Relaxed structures from a DFT study of Cd on Zn's site at the coherent twin boundary on (111) in ZnTe (F-43m)

They can include metastable forms and reference structures, such as a clean host or a free molecule. Learned potentials proposed many of the starting structures, and made any amorphous part.

A guest at one site (CdTe120Zn119), relaxed in r2SCAN:
240
Lattice="12.9704 -7.4884 0 0 14.9769 0 0 0 35.3345" pbc="T T T"
Te 6.48 -3.742 2.625
Te 10.79 -3.733 2.602
Te 0.001 0 2.624
Te 4.323 0 2.625
Te 8.642 0.004 2.625
Te 2.162 3.743 2.625
Te 10.814 3.747 2.625
Te 6.504 3.755 2.603
Te 0 7.482 2.625
Te 4.324 7.483 2.625
Te 8.652 7.492 2.625
Te 2.162 11.211 2.603
Zn 8.642 -4.989 3.506
Zn 12.95 -4.98 3.475
Zn 6.484 -1.247 3.513
Zn 10.803 -1.245 3.506
Zn 4.345 2.508 3.474
Zn 8.653 2.499 3.506
Zn 2.162 6.238 3.513
Zn 6.491 6.243 3.506
Zn 10.811 6.242 3.513
Zn 0 9.978 3.506
Zn 4.324 9.978 3.506
Zn 2.162 13.705 3.474
Te 12.854 -4.925 6.109
Te 4.441 2.564 6.109
Te 2.162 13.594 6.109
Te 6.48 -1.245 6.161
Te 10.788 -1.233 6.154
Te 8.671 2.506 6.154
Te 12.968 2.47 6.154
Te 2.162 6.233 6.161
Te 10.815 6.244 6.161
Te 6.506 6.256 6.154
Te 4.327 9.959 6.154
Te 8.623 9.995 6.154
Zn 8.64 -2.492 7.05
Zn 12.947 -2.463 7.049
Zn 6.525 1.252 7.049
Zn 4.347 5.025 7.049
Zn 8.655 4.997 7.049
Zn 12.954 4.955 7.05
Zn 2.162 8.728 7.05
Zn 10.769 8.741 7.049
Zn 4.34 12.444 7.049
Cd 2.162 1.248 7.055
Zn 10.809 1.248 7.052
Zn 6.485 8.736 7.052
Te 10.807 -6.239 9.707
Te 8.646 -2.496 9.707
Te 12.969 -2.496 9.707
Te 6.487 1.249 9.707
Te 10.809 1.248 9.709
Te 4.325 4.993 9.707
Te 8.648 4.993 9.707
Te 2.162 8.736 9.707
Te 6.485 8.737 9.709
Te 0 12.479 9.707
Te 4.323 12.479 9.707
Te 2.162 1.248 9.856
Zn 8.646 -4.992 10.596
Zn 12.948 -4.979 10.63
Zn 6.485 -1.248 10.595
Zn 10.808 -1.248 10.596
Zn 4.346 2.509 10.63
Zn 8.648 2.497 10.596
Zn 2.162 6.24 10.595
Zn 6.486 6.241 10.596
Zn 10.809 6.24 10.595
Zn 0 9.984 10.596
Zn 4.323 9.984 10.596
Zn 2.162 13.702 10.63
Te 8.645 -4.99 13.242
Te 6.484 -1.247 13.24
Te 10.806 -1.247 13.242
Te 8.649 2.498 13.242
Te 2.162 6.239 13.24
Te 6.488 6.241 13.242
Te 10.81 6.241 13.24
Te 0.001 9.982 13.242
Te 4.323 9.982 13.242
Te 12.958 -4.985 13.27
Te 4.336 2.503 13.27
Te 2.162 13.714 13.27
Zn 6.483 -3.744 14.123
Zn 10.797 -3.738 14.14
Zn 4.325 -0.001 14.13
Zn 8.645 0.002 14.123
Zn 2.162 3.746 14.13
Zn 10.811 3.745 14.123
Zn 6.497 3.751 14.14
Zn -0.001 7.486 14.123
Zn 4.324 7.486 14.123
Zn 8.649 7.49 14.123
Zn 12.969 7.487 14.13
Zn 2.162 11.219 14.14
Te 6.484 -3.744 16.771
Te 10.804 -3.741 16.783
Te -0.001 -0.001 16.777
Te 4.325 -0.001 16.777
Te 8.646 0.001 16.771
Te 2.162 3.745 16.777
Te 6.49 3.747 16.783
Te 10.81 3.745 16.771
Te 0 7.487 16.771
Te 4.324 7.487 16.771
Te 8.648 7.489 16.771
Te 2.162 11.227 16.783
Zn 10.808 -6.24 17.657
Zn 4.324 -2.497 17.657
Zn 8.642 -2.493 17.658
Zn 2.162 1.248 17.656
Zn 6.486 1.248 17.657
Zn 10.809 1.248 17.652
Zn -0.001 4.993 17.657
Zn 4.324 4.993 17.657
Zn 8.652 4.995 17.658
Zn 2.162 8.73 17.658
Zn 6.485 8.736 17.652
Zn 0 12.48 17.657
Te 10.808 -6.24 20.303
Te 4.324 -2.497 20.303
Te 8.645 -2.495 20.304
Te 2.162 1.248 20.302
Te 6.486 1.248 20.303
Te 10.809 1.248 20.299
Te 0 4.993 20.303
Te 4.324 4.993 20.303
Te 8.649 4.993 20.304
Te 2.162 8.734 20.304
Te 6.485 8.736 20.299
Te 0 12.48 20.303
Zn 8.646 -4.992 21.182
Zn 2.162 -1.248 21.183
Zn 6.484 -1.247 21.185
Zn 10.808 -1.248 21.182
Zn 0 2.496 21.182
Zn 4.324 2.496 21.182
Zn 8.648 2.496 21.182
Zn 2.162 6.239 21.185
Zn 6.486 6.241 21.182
Zn 10.81 6.241 21.185
Zn 0 9.984 21.182
Zn 4.324 9.984 21.182
Te 8.647 -4.992 23.828
Te 2.162 -1.249 23.828
Te 6.485 -1.248 23.83
Te 10.809 -1.248 23.828
Te 0 2.496 23.828
Te 4.324 2.496 23.828
Te 8.647 2.496 23.828
Te 2.162 6.24 23.83
Te 6.486 6.24 23.828
Te 10.809 6.241 23.83
Te 0 9.984 23.828
Te 4.324 9.984 23.828
Zn 6.485 -3.745 24.715
Zn 10.808 -3.744 24.715
Zn 0.001 0 24.715
Zn 4.323 0 24.715
Zn 8.647 0 24.715
Zn 2.162 3.743 24.715
Zn 6.486 3.744 24.715
Zn 10.809 3.744 24.715
Zn 0 7.488 24.715
Zn 4.324 7.488 24.715
Zn 8.647 7.489 24.715
Zn 2.162 11.232 24.715
Te 6.485 -3.745 27.371
Te 10.809 -3.744 27.371
Te 0.001 0 27.37
Te 4.323 0 27.37
Te 8.647 0 27.371
Te 2.162 3.743 27.37
Te 6.486 3.744 27.371
Te 10.809 3.744 27.371
Te 0 7.488 27.371
Te 4.324 7.488 27.371
Te 8.647 7.489 27.371
Te 2.162 11.232 27.371
Zn 8.647 -4.992 28.257
Zn 2.162 -1.248 28.256
Zn 6.485 -1.248 28.253
Zn 10.809 -1.248 28.257
Zn 0 2.496 28.257
Zn 4.324 2.496 28.256
Zn 8.648 2.496 28.257
Zn 2.162 6.24 28.253
Zn 6.486 6.241 28.257
Zn 10.81 6.241 28.253
Zn 0 9.984 28.257
Zn 4.324 9.984 28.257
Te 8.647 -4.992 30.901
Te 2.162 -1.248 30.901
Te 6.483 -1.247 30.897
Te 10.809 -1.248 30.901
Te 0.001 2.496 30.901
Te 4.323 2.496 30.901
Te 8.648 2.496 30.901
Te 2.162 6.238 30.897
Te 6.486 6.241 30.901
Te 10.811 6.241 30.897
Te 0 9.984 30.901
Te 4.324 9.984 30.901
Zn 10.809 -6.241 31.781
Zn 4.324 -2.496 31.781
Zn 8.644 -2.494 31.777
Zn 2.162 1.248 31.783
Zn 6.485 1.248 31.781
Zn 10.809 1.248 31.784
Zn 0.001 4.992 31.781
Zn 4.324 4.992 31.781
Zn 8.65 4.994 31.777
Zn 2.162 8.733 31.777
Zn 6.486 8.737 31.784
Zn 0 12.481 31.781
Te 10.81 -6.239 34.427
Te 4.322 -2.496 34.427
Te 8.639 -2.491 34.422
Te 2.162 1.248 34.43
Te 6.485 1.249 34.427
Te 10.809 1.248 34.432
Te 0 4.991 34.427
Te 4.324 4.991 34.427
Te 8.655 4.997 34.422
Te 2.162 8.727 34.422
Te 6.485 8.736 34.432
Te 0.002 12.481 34.427
Zn 6.482 -3.743 35.312
Zn 10.8 -3.739 35.295
Zn 0 0 35.312
Zn 4.324 0 35.312
Zn 8.645 0.002 35.312
Zn 2.162 3.745 35.312
Zn 6.495 3.75 35.295
Zn 10.812 3.745 35.312
Zn 0 7.485 35.312
Zn 4.325 7.485 35.312
Zn 8.65 7.491 35.312
Zn 2.162 11.222 35.295

A guest at one site (CdTe120Zn119), relaxed in r2SCAN:
240
Lattice="12.9704 -7.4884 0 0 14.9769 0 0 0 35.3345" pbc="T T T"
Te 10.805 -3.741 2.619
Te 0.001 0 2.623
Te 4.323 0.002 2.627
Te 8.646 0 2.623
Te 12.966 0.001 2.619
Te 2.164 3.743 2.627
Te 6.483 3.743 2.627
Te 10.812 3.747 2.62
Te 4.323 7.487 2.623
Te 8.651 7.49 2.62
Te 2.163 11.228 2.62
Te 6.484 11.228 2.62
Zn 8.647 -4.992 3.504
Zn 12.966 -4.989 3.498
Zn 6.485 -1.254 3.498
Zn 10.807 -1.247 3.507
Zn 4.324 2.496 3.523
Zn 8.652 2.5 3.498
Zn 2.156 6.243 3.498
Zn 6.491 6.243 3.498
Zn 10.81 6.241 3.507
Zn 0 9.985 3.504
Zn 4.324 9.983 3.507
Zn 2.162 13.723 3.498
Te 8.647 -4.992 6.15
Te 12.959 -4.987 6.142
Te 6.486 -1.261 6.142
Te 8.658 2.502 6.142
Te 2.151 6.248 6.142
Te 6.496 6.248 6.142
Te 0 9.985 6.15
Te 2.161 13.716 6.142
Te 10.807 -1.247 6.154
Te 4.323 2.496 6.173
Te 10.81 6.241 6.154
Te 4.323 9.983 6.154
Zn 10.805 -6.24 7.043
Zn 8.648 -2.499 7.043
Zn 12.969 -2.495 7.043
Zn 2.141 1.236 7.01
Zn 6.506 1.236 7.01
Zn 10.812 1.249 7.043
Zn 4.323 5.016 7.01
Zn 8.649 4.993 7.042
Zn 2.16 8.739 7.043
Zn 6.487 8.739 7.043
Zn -0.001 12.478 7.043
Zn 4.324 12.479 7.042
Te 4.323 -2.491 9.701
Te 8.665 -2.513 9.7
Te 2.042 1.179 9.654
Te 6.605 1.179 9.654
Te 10.832 1.24 9.7
Te 0.004 4.99 9.701
Te 8.642 4.99 9.701
Te 12.951 4.976 9.7
Te 4.323 5.131 9.654
Te 10.785 8.729 9.7
Te 2.157 8.761 9.7
Te 6.49 8.761 9.7
Zn 8.647 -4.992 10.599
Zn 12.93 -4.992 10.594
Zn 6.505 -1.283 10.594
Zn 10.815 -1.252 10.591
Cd 4.323 2.496 10.592
Zn 8.687 2.496 10.594
Zn 10.802 6.237 10.591
Zn 2.142 6.275 10.594
Zn 6.505 6.275 10.594
Zn 0 9.985 10.599
Zn 4.323 9.992 10.591
Zn 2.142 13.694 10.594
Te 8.647 -4.992 13.244
Te 12.969 -4.991 13.24
Te 2.162 -1.25 13.24
Te 6.485 -1.25 13.24
Te 10.809 -1.248 13.238
Te 8.648 2.497 13.24
Te 2.16 6.241 13.24
Te 6.487 6.241 13.24
Te 10.808 6.24 13.238
Te 0 9.985 13.244
Te 4.323 9.985 13.238
Te 4.324 2.496 13.387
Zn 6.485 -3.745 14.125
Zn 10.808 -3.743 14.125
Zn -0.001 0 14.122
Zn 8.647 0 14.122
Zn 10.809 3.745 14.125
Zn -0.001 7.488 14.125
Zn 4.323 7.489 14.121
Zn 8.648 7.488 14.125
Zn 2.162 11.232 14.125
Zn 4.323 -0.026 14.159
Zn 2.139 3.757 14.158
Zn 6.508 3.757 14.159
Te 10.807 -3.742 16.773
Te 0.001 0 16.77
Te 4.323 -0.014 16.8
Te 8.646 0 16.77
Te 12.968 0 16.773
Te 10.81 3.746 16.773
Te 2.149 3.751 16.8
Te 6.498 3.751 16.8
Te 4.324 7.488 16.77
Te 8.65 7.489 16.773
Te 2.163 11.23 16.773
Te 6.484 11.23 16.773
Zn 10.81 -6.239 17.654
Zn 8.644 -2.496 17.654
Zn 12.959 -2.49 17.671
Zn 2.16 1.247 17.661
Zn 6.487 1.247 17.661
Zn 10.807 1.25 17.654
Zn 4.323 4.995 17.661
Zn 8.658 4.999 17.671
Zn 2.161 8.734 17.654
Zn 6.486 8.734 17.654
Zn 0.002 12.481 17.654
Zn 4.323 12.467 17.671
Te 10.81 -6.24 20.301
Te 8.646 -2.496 20.301
Te 12.965 -2.493 20.314
Te 2.161 1.247 20.307
Te 6.486 1.247 20.307
Te 10.808 1.249 20.301
Te 4.324 4.994 20.307
Te 8.652 4.995 20.314
Te 2.162 8.735 20.301
Te 6.485 8.735 20.301
Te 0.001 12.481 20.301
Te 4.323 12.475 20.314
Zn 8.647 -4.992 21.183
Zn 6.485 -1.249 21.187
Zn 10.803 -1.245 21.189
Zn -0.001 2.496 21.187
Zn 4.323 2.496 21.185
Zn 8.648 2.496 21.187
Zn 2.161 6.241 21.187
Zn 6.486 6.241 21.187
Zn 10.814 6.243 21.189
Zn 0 9.984 21.182
Zn 4.323 9.978 21.189
Zn 2.161 13.727 21.187
Te 8.647 -4.993 23.829
Te 2.162 -1.249 23.833
Te 6.485 -1.249 23.833
Te 10.807 -1.247 23.834
Te 0 2.496 23.833
Te 4.323 2.496 23.831
Te 8.647 2.496 23.833
Te 2.162 6.241 23.833
Te 6.485 6.241 23.833
Te 10.811 6.241 23.834
Te 0 9.984 23.829
Te 4.323 9.982 23.834
Zn 6.485 -3.745 24.718
Zn 10.808 -3.744 24.718
Zn 0.001 0 24.721
Zn 4.323 0 24.718
Zn 8.646 0 24.721
Zn 2.162 3.744 24.718
Zn 6.485 3.744 24.718
Zn 10.809 3.744 24.718
Zn -0.001 7.489 24.718
Zn 4.323 7.487 24.72
Zn 8.647 7.489 24.718
Zn 2.161 11.232 24.718
Te 6.485 -3.745 27.374
Te 10.809 -3.744 27.373
Te 0 0 27.376
Te 4.324 0 27.374
Te 8.647 0 27.376
Te 2.162 3.744 27.374
Te 6.485 3.744 27.374
Te 10.809 3.744 27.374
Te 0 7.488 27.373
Te 4.324 7.488 27.376
Te 8.647 7.488 27.374
Te 2.162 11.232 27.374
Zn 8.647 -4.992 28.259
Zn 2.163 -1.248 28.259
Zn 6.485 -1.248 28.259
Zn 10.809 -1.248 28.259
Zn 0 2.497 28.259
Zn 4.324 2.496 28.259
Zn 8.647 2.497 28.259
Zn 2.162 6.24 28.259
Zn 6.486 6.24 28.259
Zn 10.809 6.24 28.259
Zn 0 9.984 28.259
Zn 4.324 9.985 28.259
Te 8.647 -4.993 30.903
Te 2.162 -1.248 30.903
Te 6.485 -1.248 30.903
Te 10.809 -1.249 30.903
Te 0.001 2.496 30.903
Te 4.323 2.496 30.904
Te 8.646 2.496 30.903
Te 2.162 6.24 30.903
Te 6.485 6.24 30.903
Te 10.808 6.24 30.903
Te 0 9.984 30.903
Te 4.323 9.985 30.903
Zn 10.809 -6.241 31.783
Zn 4.324 -2.496 31.785
Zn 8.647 -2.496 31.783
Zn 2.162 1.248 31.785
Zn 6.485 1.248 31.785
Zn 10.808 1.248 31.783
Zn 0.001 4.992 31.785
Zn 4.324 4.992 31.785
Zn 8.646 4.992 31.785
Zn 2.162 8.736 31.783
Zn 6.485 8.736 31.783
Zn 0 12.481 31.783
Te 10.81 -6.24 34.429
Te 4.323 -2.495 34.431
Te 8.646 -2.496 34.429
Te 2.162 1.248 34.431
Te 6.485 1.248 34.431
Te 10.808 1.249 34.429
Te 0.001 4.991 34.431
Te 4.323 4.992 34.431
Te 8.646 4.991 34.431
Te 2.162 8.735 34.429
Te 6.485 8.735 34.429
Te 0.001 12.481 34.429
Zn 10.807 -3.743 35.308
Zn 0 0 35.312
Zn 4.324 0.001 35.315
Zn 8.647 0 35.312
Zn 12.969 0 35.308
Zn 2.163 3.743 35.315
Zn 6.484 3.743 35.315
Zn 10.81 3.745 35.308
Zn 4.324 7.489 35.312
Zn 8.649 7.489 35.309
Zn 2.162 11.231 35.308
Zn 6.485 11.231 35.308

A guest at one site (CdTe120Zn119), relaxed in r2SCAN:
240
Lattice="12.9704 -7.4884 0 0 14.9769 0 0 0 35.3345" pbc="T T T"
Te 10.786 -3.735 2.625
Te 4.324 -0.137 2.578
Te 0.005 0.003 2.63
Te 8.643 0.003 2.63
Te 12.951 0.015 2.625
Te 2.043 3.813 2.577
Te 6.604 3.813 2.577
Te 10.832 3.754 2.625
Te 4.324 7.484 2.63
Te 8.667 7.503 2.625
Te 2.159 11.208 2.625
Te 6.489 11.208 2.625
Zn 8.647 -4.992 3.517
Zn 12.931 -4.991 3.515
Zn 6.504 -1.283 3.514
Zn 10.802 -1.244 3.515
Cd 4.324 2.496 3.51
Zn 8.687 2.498 3.514
Zn 10.816 6.244 3.515
Zn 2.141 6.274 3.514
Zn 6.506 6.274 3.514
Zn 0 9.985 3.517
Zn 4.324 9.977 3.516
Zn 2.143 13.694 3.515
Te 8.647 -4.992 6.163
Te 2.162 -1.248 6.163
Te 6.486 -1.249 6.162
Te 10.808 -1.248 6.163
Te 0 2.496 6.163
Te 8.648 2.496 6.162
Te 2.162 6.241 6.162
Te 6.486 6.241 6.162
Te 10.81 6.241 6.163
Te 0 9.985 6.163
Te 4.324 9.984 6.163
Te 4.324 2.496 6.304
Zn 10.809 -6.239 7.052
Zn 4.324 -2.497 7.052
Zn 8.646 -2.497 7.052
Zn 2.141 1.236 7.086
Zn 6.507 1.236 7.086
Zn 10.809 1.249 7.052
Zn 0 4.993 7.052
Zn 4.324 5.017 7.086
Zn 8.648 4.993 7.052
Zn 2.161 8.736 7.052
Zn 6.487 8.736 7.052
Zn 0.001 12.48 7.052
Te 10.807 -6.241 9.709
Te 4.324 -2.495 9.71
Te 8.648 -2.497 9.709
Te 2.151 1.242 9.737
Te 6.496 1.242 9.737
Te 10.81 1.248 9.709
Te 0.001 4.992 9.71
Te 4.324 5.004 9.737
Te 8.646 4.992 9.71
Te 2.161 8.738 9.709
Te 6.486 8.738 9.709
Te -0.001 12.48 9.709
Zn 8.647 -4.992 10.596
Zn 12.962 -4.99 10.607
Zn 6.487 -1.257 10.607
Zn 10.809 -1.249 10.596
Zn 4.323 2.496 10.597
Zn 8.655 2.498 10.607
Zn 2.156 6.246 10.607
Zn 6.491 6.246 10.607
Zn 10.808 6.24 10.596
Zn 0 9.984 10.596
Zn 4.323 9.985 10.596
Zn 2.159 13.72 10.607
Te 8.647 -4.992 13.242
Te 12.967 -4.991 13.249
Te 6.485 -1.252 13.249
Te 10.808 -1.248 13.241
Te 4.324 2.496 13.244
Te 8.65 2.498 13.249
Te 2.159 6.242 13.249
Te 6.489 6.242 13.249
Te 10.81 6.241 13.241
Te 0 9.985 13.242
Te 4.324 9.984 13.241
Te 2.162 13.725 13.249
Zn 10.806 -3.742 14.127
Zn 0 0 14.125
Zn 4.324 0 14.126
Zn 8.647 0 14.125
Zn 12.967 0.002 14.127
Zn 2.162 3.744 14.126
Zn 6.485 3.744 14.126
Zn 10.812 3.746 14.127
Zn 4.324 7.489 14.125
Zn 8.65 7.49 14.127
Zn 2.162 11.229 14.127
Zn 6.485 11.229 14.127
Te 6.485 -3.746 16.773
Te 10.808 -3.744 16.773
Te 0 0 16.772
Te 4.324 0 16.772
Te 8.647 0 16.772
Te 2.162 3.744 16.772
Te 6.485 3.744 16.772
Te 10.81 3.745 16.773
Te -0.001 7.489 16.773
Te 4.324 7.488 16.772
Te 8.648 7.489 16.773
Te 2.162 11.231 16.773
Zn 10.809 -6.24 17.654
Zn 4.324 -2.497 17.652
Zn 8.646 -2.496 17.654
Zn 2.162 1.248 17.653
Zn 6.485 1.248 17.653
Zn 10.808 1.249 17.654
Zn 0 4.993 17.652
Zn 4.323 4.992 17.653
Zn 8.648 4.992 17.652
Zn 2.162 8.735 17.654
Zn 6.485 8.735 17.654
Zn 0.001 12.481 17.654
Te 10.809 -6.24 20.3
Te 4.324 -2.497 20.298
Te 8.647 -2.496 20.3
Te 2.162 1.248 20.299
Te 6.485 1.248 20.299
Te 10.808 1.248 20.3
Te 0 4.992 20.298
Te 4.324 4.992 20.299
Te 8.647 4.992 20.298
Te 2.162 8.736 20.3
Te 6.485 8.736 20.3
Te 0 12.481 20.3
Zn 8.647 -4.992 21.18
Zn 2.162 -1.248 21.18
Zn 6.485 -1.248 21.18
Zn 10.809 -1.248 21.18
Zn 0 2.497 21.18
Zn 4.324 2.496 21.18
Zn 8.647 2.497 21.18
Zn 2.161 6.24 21.18
Zn 6.486 6.24 21.18
Zn 10.809 6.24 21.18
Zn 0 9.985 21.18
Zn 4.324 9.985 21.18
Te 8.647 -4.992 23.826
Te 2.163 -1.249 23.825
Te 6.485 -1.249 23.825
Te 10.809 -1.248 23.826
Te 0 2.497 23.825
Te 4.324 2.496 23.825
Te 8.647 2.497 23.825
Te 2.161 6.24 23.825
Te 6.486 6.24 23.825
Te 10.809 6.24 23.826
Te 0 9.985 23.826
Te 4.324 9.985 23.826
Zn 6.485 -3.745 24.712
Zn 10.808 -3.744 24.712
Zn 0.001 0 24.709
Zn 4.324 0 24.712
Zn 8.646 0 24.709
Zn 2.162 3.744 24.712
Zn 6.485 3.744 24.712
Zn 10.809 3.744 24.712
Zn 0 7.489 24.712
Zn 4.324 7.487 24.709
Zn 8.647 7.489 24.712
Zn 2.162 11.232 24.712
Te 6.486 -3.745 27.368
Te 10.808 -3.744 27.368
Te 0.002 0.001 27.364
Te 4.324 0 27.368
Te 8.645 0.001 27.364
Te 2.162 3.744 27.368
Te 6.485 3.744 27.368
Te 10.809 3.744 27.368
Te 0 7.489 27.368
Te 4.324 7.486 27.364
Te 8.648 7.489 27.368
Te 2.162 11.232 27.368
Zn 10.806 -1.246 28.249
Zn 10.812 6.242 28.249
Zn 4.324 9.981 28.249
Zn 8.647 -4.992 28.256
Zn 2.162 -1.248 28.252
Zn 6.486 -1.248 28.252
Zn 0 2.496 28.252
Zn 4.324 2.496 28.255
Zn 8.647 2.496 28.252
Zn 2.162 6.241 28.252
Zn 6.485 6.241 28.252
Zn 0 9.985 28.256
Te 8.647 -4.992 30.901
Te 2.163 -1.248 30.896
Te 6.484 -1.248 30.896
Te 10.8 -1.243 30.892
Te 0.001 2.497 30.896
Te 4.324 2.496 30.9
Te 8.646 2.497 30.896
Te 2.161 6.239 30.896
Te 6.486 6.239 30.896
Te 10.817 6.245 30.892
Te 0 9.985 30.901
Te 4.324 9.975 30.892
Zn 10.811 -6.238 31.781
Zn 8.644 -2.495 31.781
Zn 12.961 -2.491 31.764
Zn 2.162 1.248 31.781
Zn 6.486 1.248 31.781
Zn 10.807 1.251 31.781
Zn 4.324 4.993 31.781
Zn 8.657 4.998 31.764
Zn 2.161 8.734 31.781
Zn 6.486 8.734 31.781
Zn 0.003 12.481 31.781
Zn 4.324 12.47 31.764
Te 10.813 -6.237 34.429
Te 8.642 -2.494 34.429
Te 12.951 -2.485 34.406
Te 2.163 1.249 34.428
Te 6.485 1.249 34.428
Te 10.804 1.252 34.429
Te 4.324 4.992 34.428
Te 8.666 5.004 34.406
Te 2.161 8.731 34.429
Te 6.486 8.731 34.429
Te 0.006 12.483 34.429
Te 4.324 12.458 34.406
Zn 10.804 -3.741 35.311
Zn 0.002 0.001 35.315
Zn 4.324 -0.025 35.277
Zn 8.645 0.001 35.315
Zn 12.965 0.003 35.311
Zn 10.814 3.747 35.311
Zn 2.14 3.757 35.277
Zn 6.507 3.757 35.277
Zn 4.324 7.487 35.315
Zn 8.653 7.491 35.311
Zn 2.162 11.227 35.311
Zn 6.485 11.227 35.311
